Relaxed crystal structures

Si3P5H7 (P1), relaxed in r2SCAN:
{"group": "P1", "cell": {"a": 6.346, "b": 6.403, "c": 7.913, "alpha": 103.41, "beta": 72.93, "gamma": 74.84}, "sites": [["Si", "1a", 0, 0, 0], ["Si", "1a", 0.38, 0.1155, 0.259], ["Si", "1a", 0.0978, 0.3993, 0.7522], ["P", "1a", 1.0043, 0.1826, 0.2788], ["P", "1a", 0.6323, 0.1392, 1.0004], ["P", "1a", 0.2523, 1.0339, 0.7455], ["P", "1a", 0.095, 0.6388, 0.0121], ["P", "1a", 0.3168, 0.4382, 0.4875], ["H", "1a", 0.4618, 0.8953, 0.2935], ["H", "1a", 0.8495, 0.4648, 0.765], ["H", "1a", 0.5323, 0.3594, 0.5136], ["H", "1a", 0.9692, 0.4029, 0.259], ["H", "1a", 0.3426, 0.5855, 0.9514], ["H", "1a", 0.66, 0.9286, 0.8722], ["H", "1a", 0.1471, 0.9481, 0.6225]]}
